Relaxed structures from a DFT study of CH3CH2CHC adsorbed on Ni/Si-terminated NiSi(111)

They can include metastable forms and reference structures, such as a clean host or a free molecule. Learned potentials proposed many of the starting structures, and made any amorphous part.

A slab (C4H6Ni42Si48), relaxed in rev-vdW-DF2 with the first 51 atoms held:
100
Lattice="12.2077 0 0 -3.6401 9.4845 0 0 0 25" pbc="T T F"
Si 10.925 0.632 6
Si 5.643 3.794 6
Si 0.36 6.955 6
Ni 10.224 2.833 6.214
Ni 4.942 5.995 6.214
Ni -0.341 9.156 6.214
Si 5.426 0.475 6.349
Si 0.144 3.637 6.349
Si 7.069 6.798 6.349
Si 1.746 1.488 6.425
Si 8.671 4.65 6.425
Si 3.389 7.811 6.425
Ni 3.874 2.291 6.56
Ni -1.409 5.453 6.56
Ni 5.516 8.614 6.56
Si 8.455 1.331 6.774
Si 3.172 4.492 6.774
Si -2.11 7.654 6.774
Ni 6.365 2.25 7.511
Ni 1.083 5.412 7.511
Ni 8.008 8.573 7.511
Ni -0.119 1.743 7.78
Ni 6.806 4.905 7.78
Ni 1.523 8.066 7.78
Si 9.998 2.662 8.517
Si 4.716 5.824 8.517
Si -0.567 8.985 8.517
Ni 2.372 1.702 8.731
Ni 9.297 4.863 8.731
Ni 4.015 8.025 8.731
Si 6.102 0.357 8.942
Si 4.499 2.505 8.866
Si 0.82 3.518 8.942
Si -0.783 5.667 8.866
Si 7.745 6.68 8.942
Si 6.142 8.828 8.866
Ni 8.229 1.16 9.077
Ni 2.947 4.321 9.077
Ni -2.336 7.483 9.077
Si 0.603 0.2 9.291
Si 7.528 3.361 9.291
Si 2.246 6.522 9.291
Ni 10.721 1.119 10.028
Ni 5.438 4.28 10.028
Ni 0.156 7.441 10.028
Ni 4.236 0.612 10.296
Ni -1.046 3.773 10.296
Ni 5.879 6.934 10.296
Si 2.147 1.531 11.033
Si 9.072 4.692 11.033
Si 3.789 7.854 11.033
Ni 6.719 0.549 11.234
Ni 1.449 3.724 11.218
Ni 8.364 6.897 11.243
Si 8.856 1.333 11.412
Si 3.577 4.528 11.43
Si -1.702 7.676 11.413
Si 5.168 2.363 11.471
Si -0.11 5.525 11.477
Si 6.821 8.709 11.462
Ni 0.386 0.011 11.584
Ni 7.324 3.164 11.582
Ni 2.026 6.335 11.591
Si 6.626 5.386 11.727
Si -0.288 2.237 11.795
Si 1.298 8.557 11.793
Ni 9.806 3.117 12.506
Ni 4.492 6.308 12.611
Ni -0.816 9.477 12.561
Ni -1.997 5.767 12.84
Ni 4.937 8.922 12.827
Ni 3.303 2.656 12.893
Si 6.529 0.193 13.63
Si 1.275 3.472 13.646
Ni 5.79 2.463 13.7
Ni 0.384 5.695 13.72
Si 8.236 6.663 13.663
Ni 7.372 8.846 13.708
Ni 6.705 4.902 13.858
Si 0.929 0.067 13.961
Si 9.551 1.185 14.013
Ni -0.484 1.86 13.983
Si 7.946 2.997 13.967
Si 4.456 4.316 13.962
Si 2.404 6.573 13.951
Si -1.153 7.566 14.042
Ni 1.004 8.273 13.996
Si -1.091 4.047 14.245
Si 5.869 7.23 14.233
Si 4.176 0.973 14.264
C 3.902 5.908 14.742
C 4.775 6.702 15.708
H 4.228 7.592 16.073
H 5.996 5.101 16.495
C 5.368 5.924 16.881
H 3.632 4.661 17.269
H 6.044 6.594 17.44
C 4.29 5.361 17.807
H 3.657 6.166 18.212
H 4.737 4.822 18.654

A slab (C4H6Ni42Si48), relaxed in rev-vdW-DF2 with the first 51 atoms held:
100
Lattice="12.2077 0 0 -3.6401 9.4845 0 0 0 25" pbc="T T F"
Si 10.925 0.632 6
Si 5.643 3.794 6
Si 0.36 6.955 6
Ni 10.224 2.833 6.214
Ni 4.942 5.995 6.214
Ni -0.341 9.156 6.214
Si 5.426 0.475 6.349
Si 0.144 3.637 6.349
Si 7.069 6.798 6.349
Si 1.746 1.488 6.425
Si 8.671 4.65 6.425
Si 3.389 7.811 6.425
Ni 3.874 2.291 6.56
Ni -1.409 5.453 6.56
Ni 5.516 8.614 6.56
Si 8.455 1.331 6.774
Si 3.172 4.492 6.774
Si -2.11 7.654 6.774
Ni 6.365 2.25 7.511
Ni 1.083 5.412 7.511
Ni 8.008 8.573 7.511
Ni -0.119 1.743 7.78
Ni 6.806 4.905 7.78
Ni 1.523 8.066 7.78
Si 9.998 2.662 8.517
Si 4.716 5.824 8.517
Si -0.567 8.985 8.517
Ni 2.372 1.702 8.731
Ni 9.297 4.863 8.731
Ni 4.015 8.025 8.731
Si 6.102 0.357 8.942
Si 4.499 2.505 8.866
Si 0.82 3.518 8.942
Si -0.783 5.667 8.866
Si 7.745 6.68 8.942
Si 6.142 8.828 8.866
Ni 8.229 1.16 9.077
Ni 2.947 4.321 9.077
Ni -2.336 7.483 9.077
Si 0.603 0.2 9.291
Si 7.528 3.361 9.291
Si 2.246 6.522 9.291
Ni 10.721 1.119 10.028
Ni 5.438 4.28 10.028
Ni 0.156 7.441 10.028
Ni 4.236 0.612 10.296
Ni -1.046 3.773 10.296
Ni 5.879 6.934 10.296
Si 2.147 1.531 11.033
Si 9.072 4.692 11.033
Si 3.789 7.854 11.033
Ni 8.372 6.882 11.213
Ni 6.698 0.567 11.298
Ni 1.415 3.737 11.313
Si 8.863 1.327 11.422
Si 5.197 2.396 11.38
Si 3.576 4.522 11.411
Si -1.697 7.69 11.423
Si -0.128 5.549 11.477
Ni 2.027 6.316 11.544
Si 6.812 8.685 11.51
Ni 0.379 0.003 11.569
Ni 7.341 3.175 11.566
Si -0.313 2.21 11.799
Si 6.614 5.394 11.793
Si 1.298 8.525 11.814
Ni 9.799 3.14 12.532
Ni -0.82 9.481 12.605
Ni 3.334 2.576 12.685
Ni 4.42 6.264 12.695
Ni -2.01 5.785 12.852
Ni 4.91 8.917 12.869
Ni 5.83 2.459 13.547
Si 8.181 6.638 13.61
Si 6.501 0.231 13.679
Ni 0.455 5.736 13.688
Ni 7.347 8.877 13.741
Si 1.249 3.482 13.777
Si 0.901 0.133 13.931
Si 7.903 3.226 13.928
Si 2.513 6.699 13.854
Si 9.489 1.25 14.027
Ni -0.522 1.917 14.002
Si 4.332 4.242 13.998
Ni 6.447 5.024 13.987
Si -1.144 7.583 14.026
Ni 1.001 8.32 14.032
Si 4.109 1.093 14.31
Si -1.116 4.125 14.254
Si 5.855 7.243 14.297
C 2.876 3.257 14.654
C 3.178 2.155 15.655
H 2.25 1.616 15.925
H 4.87 3.076 16.634
C 3.944 2.545 16.916
H 4.932 0.632 17.25
H 3.332 3.271 17.483
C 4.278 1.338 17.788
H 3.367 0.791 18.077
H 4.796 1.643 18.708

A slab (C4H6Ni42Si48), relaxed in rev-vdW-DF2 with the first 51 atoms held:
100
Lattice="12.2077 0 0 -3.6401 9.4845 0 0 0 25" pbc="T T F"
Si 10.925 0.632 6
Si 5.643 3.794 6
Si 0.36 6.955 6
Ni 10.224 2.833 6.214
Ni 4.942 5.995 6.214
Ni -0.341 9.156 6.214
Si 5.426 0.475 6.349
Si 0.144 3.637 6.349
Si 7.069 6.798 6.349
Si 1.746 1.488 6.425
Si 8.671 4.65 6.425
Si 3.389 7.811 6.425
Ni 3.874 2.291 6.56
Ni -1.409 5.453 6.56
Ni 5.516 8.614 6.56
Si 8.455 1.331 6.774
Si 3.172 4.492 6.774
Si -2.11 7.654 6.774
Ni 6.365 2.25 7.511
Ni 1.083 5.412 7.511
Ni 8.008 8.573 7.511
Ni -0.119 1.743 7.78
Ni 6.806 4.905 7.78
Ni 1.523 8.066 7.78
Si 9.998 2.662 8.517
Si 4.716 5.824 8.517
Si -0.567 8.985 8.517
Ni 2.372 1.702 8.731
Ni 9.297 4.863 8.731
Ni 4.015 8.025 8.731
Si 6.102 0.357 8.942
Si 4.499 2.505 8.866
Si 0.82 3.518 8.942
Si -0.783 5.667 8.866
Si 7.745 6.68 8.942
Si 6.142 8.828 8.866
Ni 8.229 1.16 9.077
Ni 2.947 4.321 9.077
Ni -2.336 7.483 9.077
Si 0.603 0.2 9.291
Si 7.528 3.361 9.291
Si 2.246 6.522 9.291
Ni 10.721 1.119 10.028
Ni 5.438 4.28 10.028
Ni 0.156 7.441 10.028
Ni 4.236 0.612 10.296
Ni -1.046 3.773 10.296
Ni 5.879 6.934 10.296
Si 2.147 1.531 11.033
Si 9.072 4.692 11.033
Si 3.789 7.854 11.033
Ni 6.732 0.562 11.217
Ni 1.439 3.736 11.242
Ni 8.361 6.872 11.234
Si 8.859 1.366 11.431
Si 3.581 4.514 11.414
Si -1.71 7.655 11.412
Si 5.173 2.364 11.477
Si -0.104 5.548 11.461
Si 6.81 8.687 11.471
Ni 0.399 0.003 11.583
Ni 7.309 3.173 11.592
Ni 2.029 6.334 11.583
Si -0.3 2.225 11.726
Si 6.581 5.396 11.792
Si 1.355 8.56 11.795
Ni -0.76 9.439 12.506
Ni 9.771 3.145 12.612
Ni 4.466 6.316 12.561
Ni 3.286 2.605 12.84
Ni -1.988 5.759 12.826
Ni 4.947 8.981 12.895
Si 6.557 0.311 13.644
Si 8.173 6.516 13.63
Ni 5.668 2.533 13.72
Si 1.311 3.501 13.662
Ni 0.448 5.684 13.706
Ni 7.433 8.786 13.7
Ni -0.22 1.739 13.854
Si 9.74 1.155 13.969
Si 7.688 3.41 13.956
Si 4.131 4.404 14.043
Ni 6.287 5.11 13.995
Si 2.572 6.389 13.961
Si -1.014 7.506 14.012
Ni 1.159 8.183 13.982
Si -2.618 9.319 13.969
Si 4.192 0.885 14.245
Si -1.056 4.066 14.23
Si 5.82 7.295 14.261
C 9.182 2.742 14.756
C 10.059 3.543 15.71
H 9.52 4.44 16.07
H 11.198 1.892 16.515
C 10.678 2.793 16.887
H 0.287 3.986 17.047
H 9.865 2.432 17.543
C -0.558 3.667 17.677
H -1.054 4.576 18.051
H -0.149 3.125 18.541

A slab (C4H6Ni42Si48), relaxed in rev-vdW-DF2 with the first 51 atoms held:
100
Lattice="12.2077 0 0 -3.6401 9.4845 0 0 0 25" pbc="T T F"
Si 10.925 0.632 6
Si 5.643 3.794 6
Si 0.36 6.955 6
Ni 10.224 2.833 6.214
Ni 4.942 5.995 6.214
Ni -0.341 9.156 6.214
Si 5.426 0.475 6.349
Si 0.144 3.637 6.349
Si 7.069 6.798 6.349
Si 1.746 1.488 6.425
Si 8.671 4.65 6.425
Si 3.389 7.811 6.425
Ni 3.874 2.291 6.56
Ni -1.409 5.453 6.56
Ni 5.516 8.614 6.56
Si 8.455 1.331 6.774
Si 3.172 4.492 6.774
Si -2.11 7.654 6.774
Ni 6.365 2.25 7.511
Ni 1.083 5.412 7.511
Ni 8.008 8.573 7.511
Ni -0.119 1.743 7.78
Ni 6.806 4.905 7.78
Ni 1.523 8.066 7.78
Si 9.998 2.662 8.517
Si 4.716 5.824 8.517
Si -0.567 8.985 8.517
Ni 2.372 1.702 8.731
Ni 9.297 4.863 8.731
Ni 4.015 8.025 8.731
Si 6.102 0.357 8.942
Si 4.499 2.505 8.866
Si 0.82 3.518 8.942
Si -0.783 5.667 8.866
Si 7.745 6.68 8.942
Si 6.142 8.828 8.866
Ni 8.229 1.16 9.077
Ni 2.947 4.321 9.077
Ni -2.336 7.483 9.077
Si 0.603 0.2 9.291
Si 7.528 3.361 9.291
Si 2.246 6.522 9.291
Ni 10.721 1.119 10.028
Ni 5.438 4.28 10.028
Ni 0.156 7.441 10.028
Ni 4.236 0.612 10.296
Ni -1.046 3.773 10.296
Ni 5.879 6.934 10.296
Si 2.147 1.531 11.033
Si 9.072 4.692 11.033
Si 3.789 7.854 11.033
Ni 6.732 0.563 11.217
Ni 1.438 3.736 11.24
Ni 8.364 6.87 11.226
Si 8.86 1.367 11.43
Si 3.58 4.515 11.412
Si -1.708 7.658 11.414
Si 5.175 2.364 11.479
Si -0.107 5.547 11.467
Si 6.812 8.685 11.477
Ni 0.397 0.002 11.582
Ni 7.312 3.176 11.597
Ni 2.027 6.335 11.583
Si -0.3 2.224 11.726
Si 6.579 5.397 11.788
Si 1.353 8.56 11.795
Ni -0.761 9.445 12.51
Ni 9.77 3.145 12.618
Ni 4.463 6.316 12.559
Ni 3.288 2.609 12.84
Ni -1.995 5.764 12.837
Ni 4.941 8.976 12.889
Si 6.558 0.316 13.642
Si 8.163 6.534 13.614
Ni 5.681 2.542 13.721
Si 1.303 3.498 13.656
Ni 0.444 5.69 13.712
Ni 7.424 8.796 13.712
Ni -0.243 1.747 13.855
Si 9.714 1.152 13.972
Si 7.705 3.435 13.97
Si 4.129 4.408 14.041
Ni 6.283 5.117 13.986
Si 2.569 6.394 13.961
Si -1.02 7.52 14.013
Ni 1.156 8.191 13.984
Si -2.626 9.339 13.968
Si 4.197 0.896 14.242
Si -1.063 4.076 14.234
Si 5.81 7.297 14.268
C 9.184 2.742 14.78
C 10.113 3.474 15.74
H 8.957 5.277 16.059
H 10.712 2.761 16.332
C 9.494 4.523 16.66
H -0.915 5.727 16.92
H 8.728 4.033 17.289
C -1.665 5.205 17.535
H -1.131 4.473 18.161
H -2.128 5.946 18.202

A slab (C4H6Ni42Si48), relaxed in rev-vdW-DF2 with the first 51 atoms held:
100
Lattice="12.2077 0 0 -3.6401 9.4845 0 0 0 25" pbc="T T F"
Si 10.925 0.632 6
Si 5.643 3.794 6
Si 0.36 6.955 6
Ni 10.224 2.833 6.214
Ni 4.942 5.995 6.214
Ni -0.341 9.156 6.214
Si 5.426 0.475 6.349
Si 0.144 3.637 6.349
Si 7.069 6.798 6.349
Si 1.746 1.488 6.425
Si 8.671 4.65 6.425
Si 3.389 7.811 6.425
Ni 3.874 2.291 6.56
Ni -1.409 5.453 6.56
Ni 5.516 8.614 6.56
Si 8.455 1.331 6.774
Si 3.172 4.492 6.774
Si -2.11 7.654 6.774
Ni 6.365 2.25 7.511
Ni 1.083 5.412 7.511
Ni 8.008 8.573 7.511
Ni -0.119 1.743 7.78
Ni 6.806 4.905 7.78
Ni 1.523 8.066 7.78
Si 9.998 2.662 8.517
Si 4.716 5.824 8.517
Si -0.567 8.985 8.517
Ni 2.372 1.702 8.731
Ni 9.297 4.863 8.731
Ni 4.015 8.025 8.731
Si 6.102 0.357 8.942
Si 4.499 2.505 8.866
Si 0.82 3.518 8.942
Si -0.783 5.667 8.866
Si 7.745 6.68 8.942
Si 6.142 8.828 8.866
Ni 8.229 1.16 9.077
Ni 2.947 4.321 9.077
Ni -2.336 7.483 9.077
Si 0.603 0.2 9.291
Si 7.528 3.361 9.291
Si 2.246 6.522 9.291
Ni 10.721 1.119 10.028
Ni 5.438 4.28 10.028
Ni 0.156 7.441 10.028
Ni 4.236 0.612 10.296
Ni -1.046 3.773 10.296
Ni 5.879 6.934 10.296
Si 2.147 1.531 11.033
Si 9.072 4.692 11.033
Si 3.789 7.854 11.033
Ni 8.371 6.882 11.215
Ni 6.696 0.564 11.297
Ni 1.412 3.735 11.328
Si 8.861 1.325 11.424
Si 5.196 2.394 11.383
Si 3.575 4.519 11.41
Si -1.696 7.688 11.426
Si -0.127 5.55 11.474
Ni 2.027 6.315 11.543
Si 6.808 8.684 11.511
Ni 7.341 3.172 11.564
Ni -3.263 9.482 11.56
Si -0.318 2.206 11.796
Si 6.614 5.392 11.792
Si 1.295 8.524 11.817
Ni 9.793 3.138 12.533
Ni -0.825 9.481 12.616
Ni 3.336 2.575 12.695
Ni 4.422 6.271 12.681
Ni -2.007 5.777 12.851
Ni 4.905 8.916 12.873
Ni 5.816 2.458 13.55
Si 8.182 6.63 13.612
Si 6.491 0.234 13.68
Ni 0.468 5.714 13.683
Ni 7.345 8.869 13.742
Si 1.263 3.447 13.803
Si 2.517 6.696 13.849
Si 0.895 0.126 13.906
Si 7.892 3.213 13.929
Si 9.482 1.245 14.031
Ni -0.53 1.905 13.995
Si 4.323 4.267 13.981
Ni 6.447 5.019 13.987
Si -1.139 7.565 14.03
Ni 1 8.313 14.038
Si -1.105 4.112 14.245
Si 4.084 1.083 14.327
Si 5.852 7.238 14.296
C 2.895 3.266 14.676
C 3.314 2.219 15.713
H 1.42 1.263 16.19
H 4.189 2.59 16.279
C 2.27 1.733 16.713
H 1.244 3.638 16.991
H 2.728 0.943 17.334
C 1.745 2.867 17.596
H 2.566 3.353 18.146
H 1.018 2.489 18.33
